Relaxed structures: Pm-3m TiTc(100) on I-42d SiO2(001)

5 cells of TiTc(100) on 2 of SiO2(001), with [02-1] along [110]; the film is strained by +0.1% and +0.1% in the plane and +0.1% along its normal. The learned potential PET-MAD placed the film on the substrate, for up to three pairs of terminations. DFT then relaxed up to 6 Å on each side of the interface, with the rest of the substrate held and the rest of the film rigid, and the same atoms of each slab alone.

The strained slab of Pm-3m TiTc(100) alone (20 Tc and 20 Ti atoms), relaxed in r2SCAN+rVV10:
40
Lattice="4.8856 4.8856 0 -4.8856 4.8856 0 0 0 24" pbc="T T F"
Ti -0.94 2.564 6.751
Ti 1.992 3.54 6.751
Ti -1.916 5.495 6.751
Ti 1.015 6.472 6.75
Ti 0.037 9.405 6.75
Tc 1.012 1.588 8.061
Tc -2.896 3.543 8.061
Tc 0.035 4.52 8.061
Tc 2.967 5.497 8.06
Tc -0.942 7.451 8.06
Ti -0.943 2.566 9.713
Ti 1.988 3.543 9.713
Ti -1.921 5.498 9.713
Ti 1.011 6.475 9.713
Ti 0.034 9.406 9.713
Tc 1.009 1.59 11.209
Tc -2.9 3.544 11.209
Tc 0.032 4.521 11.209
Tc 2.963 5.498 11.209
Tc -0.946 7.452 11.209
Ti -0.948 2.567 12.752
Ti 1.983 3.544 12.752
Ti -1.925 5.498 12.752
Ti 1.006 6.476 12.752
Ti 0.029 9.407 12.752
Tc 1.008 1.592 14.319
Tc -2.901 3.546 14.319
Tc 0.03 4.524 14.319
Tc 2.962 5.501 14.319
Tc -0.947 7.455 14.319
Ti -0.946 2.571 15.861
Ti 1.985 3.548 15.861
Ti -1.923 5.502 15.861
Ti 1.008 6.479 15.861
Ti 0.031 9.411 15.861
Tc 1.008 1.591 17.204
Tc -2.901 3.545 17.204
Tc 0.031 4.522 17.204
Tc 2.962 5.5 17.204
Tc -0.946 7.454 17.204

The interface (40 O, 20 Si, 20 Tc and 20 Ti atoms), relaxed in r2SCAN+rVV10:
100
Lattice="4.8856 4.8856 0 -4.8856 4.8856 0 0 0 43.2" pbc="T T F"
O -2.706 3.161 6.996
O 2.179 3.161 6.996
Si -2.2 4.274 7.883
Si 2.685 4.274 7.883
O -0.682 4.529 8.298
O 4.204 4.529 8.298
O -3.099 5.303 8.742
O 1.787 5.303 8.742
Si -4.553 5.085 9.421
Si 0.332 5.085 9.421
O -0.258 1.563 10.037
O -0.257 6.449 10.037
O 0.553 3.999 10.597
O 0.553 8.884 10.597
Si 0.057 2.606 11.23
Si 0.057 7.491 11.23
O -1.257 2.931 12.097
O -1.257 7.817 12.097
O 1.199 1.95 12.161
O 1.199 6.835 12.161
Si -2.443 2.443 13.063
Si 2.443 2.443 13.063
O -2.97 3.664 13.975
O 1.916 3.664 13.975
O -1.916 6.107 13.975
O 2.97 6.107 13.975
Si -2.443 4.886 14.888
Si 2.443 4.886 14.888
O -1.221 4.358 15.8
O 3.664 4.359 15.8
O -3.664 5.413 15.8
O 1.221 5.413 15.8
Si 0 0 16.712
Si 0 4.886 16.712
O -0.527 1.221 17.625
O 0.527 3.664 17.625
O -0.527 6.107 17.625
O 0.527 8.55 17.625
Si 0 2.443 18.537
Si 0 7.329 18.537
O 1.26 1.813 19.337
O -1.248 7.879 19.39
O -1.173 2.877 19.547
O 1.199 6.982 19.557
Si 2.366 2.539 20.254
Si -2.445 2.562 20.487
O 1.636 3.864 20.82
O -2.641 3.865 21.408
O -2.018 6.419 21.414
O 2.63 6.239 21.533
Si 2.025 4.835 22.044
Si -2.608 5.206 22.293
O -4.161 5.517 22.649
O 3.286 4.133 22.782
O 0.713 4.951 22.964
Si 4.564 4.714 23.593
O -1.754 5.119 23.7
Si -0.159 5.136 24.356
O 0.381 8.328 24.382
O -0.096 3.7 25.253
Tc -1.499 2.154 25.766
Tc 0.911 6.832 25.782
Tc 4.384 4.641 25.901
Tc -2.341 5.876 25.91
Tc 2.078 3.967 26.002
Ti -0.355 4.734 27.191
Ti 0.67 1.746 27.462
Ti -3.184 3.813 27.489
Ti -1.29 7.546 27.523
Ti 2.582 5.692 27.701
Tc -1.287 2.78 28.939
Tc 1.612 3.698 28.952
Tc 4.583 4.699 29.01
Tc -2.276 5.663 28.953
Tc 0.637 6.646 28.958
Ti 0.634 1.771 30.526
Ti -3.258 3.718 30.521
Ti -0.332 4.679 30.496
Ti -1.301 7.601 30.53
Ti 2.59 5.66 30.572
Tc -1.307 2.736 32.068
Tc 1.624 3.713 32.068
Tc 4.556 4.691 32.068
Tc -2.284 5.668 32.068
Tc 0.647 6.645 32.068
Ti 0.647 1.76 33.559
Ti -3.261 3.714 33.559
Ti -0.33 4.691 33.559
Ti 2.602 5.668 33.559
Ti -1.307 7.623 33.559
Tc -1.308 2.738 35.196
Tc 1.623 3.715 35.196
Tc 4.554 4.692 35.196
Tc -2.285 5.669 35.196
Tc 0.646 6.646 35.196
Ti 0.643 1.764 36.481
Ti -3.265 3.718 36.481
Ti -0.334 4.695 36.481
Ti 2.598 5.672 36.481
Ti -1.311 7.627 36.481

The strained slab of Pm-3m TiTc(100) alone (20 Tc and 20 Ti atoms), relaxed in r2SCAN+rVV10:
40
Lattice="4.8856 4.8856 0 -4.8856 4.8856 0 0 0 24" pbc="T T F"
Tc -1.432 2.492 6.723
Tc 2.27 3.885 6.747
Tc 4.526 4.654 6.739
Tc -1.487 5.945 6.718
Tc 0.978 6.647 6.744
Ti 0.968 1.797 8.165
Ti -2.963 3.781 8.231
Ti 0.006 4.673 8.244
Ti 2.889 5.702 8.416
Ti -0.957 7.654 8.386
Tc -1.007 2.772 9.74
Tc -1.947 5.693 9.729
Tc 1.921 3.71 9.789
Tc 0.963 6.678 9.811
Tc 0.018 9.637 9.784
Ti 0.967 1.788 11.316
Ti -2.94 3.762 11.326
Ti -0.017 4.703 11.329
Ti 2.911 5.707 11.371
Ti -0.982 7.643 11.362
Tc -0.988 2.766 12.881
Tc 1.943 3.743 12.881
Tc -1.965 5.698 12.881
Tc 0.966 6.675 12.881
Tc -0.011 9.606 12.881
Ti 0.966 1.79 14.373
Ti -2.942 3.744 14.373
Ti -0.011 4.721 14.373
Ti 2.921 5.698 14.373
Ti -0.988 7.653 14.373
Tc -0.99 2.768 16.01
Tc 1.942 3.745 16.01
Tc -1.967 5.699 16.01
Tc 0.965 6.676 16.01
Tc -0.012 9.607 16.01
Ti 0.962 1.794 17.295
Ti -2.946 3.748 17.295
Ti -0.015 4.725 17.295
Ti 2.917 5.702 17.295
Ti -0.992 7.657 17.295
